Relaxed crystal structures

SrCaI4 (P2/m), relaxed in r2SCAN+rVV10:
{"group": "P2/m", "cell": {"a": 6.973, "b": 4.594, "c": 7.998, "beta": 90.2}, "sites": [["Sr", "1a", 0, 0, 0], ["Ca", "1f", 0, 0.5, 0.5], ["I", "2m", 0.2524, 0, 0.345], ["I", "2n", 0.261, 0.5, 0.8212]]}

AgBiI4 (P2/m), relaxed in r2SCAN+rVV10:
{"group": "P2/m", "cell": {"a": 6.897, "b": 4.331, "c": 7.529, "beta": 88.49}, "sites": [["Bi", "1a", 0, 0, 0], ["Ag", "1f", 0, 0.5, 0.5], ["I", "2m", 0.2482, 0, 0.3338], ["I", "2n", 0.2693, 0.5, 0.8309]]}

HfZrI4 (P2/m), relaxed in r2SCAN+rVV10:
{"group": "P2/m", "cell": {"a": 7.611, "b": 3.738, "c": 6.471, "beta": 90.15}, "sites": [["Zr", "1a", 0, 0, 0], ["Hf", "1f", 0, 0.5, 0.5], ["I", "2m", 0.2605, 0, 0.3368], ["I", "2n", 0.2631, 0.5, 0.832]]}

HfZrI4 (Pmn21), relaxed in r2SCAN+rVV10:
{"group": "Pmn2_1", "cell": {"a": 3.72, "b": 6.816, "c": 15.052}, "sites": [["Zr", "2a", 0, 0.6105, 0.504], ["Hf", "2a", 0, 0.0197, 0.0107], ["I", "2a", 0, 0.8803, 0.6541], ["I", "2a", 0, 0.6274, 0.1157], ["I", "2a", 0, 0.2822, 0.86], ["I", "2a", 0, 0.2154, 0.3999]]}

ZrTiI4 (Pmn21), relaxed in r2SCAN+rVV10:
{"group": "Pmn2_1", "cell": {"a": 3.794, "b": 6.74, "c": 14.786}, "sites": [["Zr", "2a", 0, 0.6029, 0.504], ["Ti", "2a", 0, 0.0262, 0.0117], ["I", "2a", 0, 0.8804, 0.6504], ["I", "2a", 0, 0.6283, 0.117], ["I", "2a", 0, 0.2894, 0.8613], ["I", "2a", 0, 0.2028, 0.4032]]}

HfZrI4 (P21/m), relaxed in r2SCAN+rVV10:
{"group": "P2_1/m", "cell": {"a": 6.814, "b": 3.72, "c": 15.107, "beta": 95.45}, "sites": [["Zr", "2e", 0.1885, 0.25, 0.0035], ["Hf", "2e", 0.6813, 0.25, 0.4968], ["I", "2e", 0.6015, 0.25, 0.1096], ["I", "2e", 0.8901, 0.25, 0.8529], ["I", "2e", 0.4471, 0.25, 0.6474], ["I", "2e", 0.0568, 0.25, 0.3934]]}

CuAuI4 (C2/c), relaxed in r2SCAN+rVV10:
{"group": "C2/c", "cell": {"a": 10.723, "b": 11.336, "c": 8.677, "beta": 130.53}, "sites": [["Au", "4a", 0, 0, 0], ["Cu", "4e", 0, 0.3298, 0.25], ["I", "8f", 0.0094, 0.2356, -0.0064], ["I", "8f", 0.2731, -0.0053, 0.0472]]}

LiAuI4 (C2/c), relaxed in r2SCAN+rVV10:
{"group": "C2/c", "cell": {"a": 10.371, "b": 11.508, "c": 8.921, "beta": 127.55}, "sites": [["Au", "4a", 0, 0, 0], ["Li", "4e", 0, 0.3339, 0.25], ["I", "8f", -0.0659, 0.2257, -0.0654], ["I", "8f", 0.2813, 0.0299, 0.0599]]}

CuAuI4 (P42/mcm), relaxed in r2SCAN+rVV10:
{"group": "P4_2/mcm", "cell": {"a": 5.642, "c": 14.238}, "sites": [["Au", "2a", 0, 0, 0], ["Cu", "2b", 0, 0, 0.25], ["I", "8o", 0.2415, 0.2415, 0.1313]]}

AgSbI4 (P2/m), relaxed in r2SCAN+rVV10:
{"group": "P2/m", "cell": {"a": 6.857, "b": 4.275, "c": 7.468, "beta": 88.76}, "sites": [["Sb", "1a", 0, 0, 0], ["Ag", "1f", 0, 0.5, 0.5], ["I", "2m", 0.2494, 0, 0.3295], ["I", "2n", 0.2654, 0.5, 0.8349]]}

KAuI4 (I4/mcm), relaxed in r2SCAN+rVV10:
{"group": "I4/mcm", "cell": {"a": 8.219, "c": 14.246}, "sites": [["K", "4a", 0, 0, 0.25], ["Au", "4d", 0, 0.5, 0], ["I", "16l", 0.1659, 0.6659, 0.1284]]}
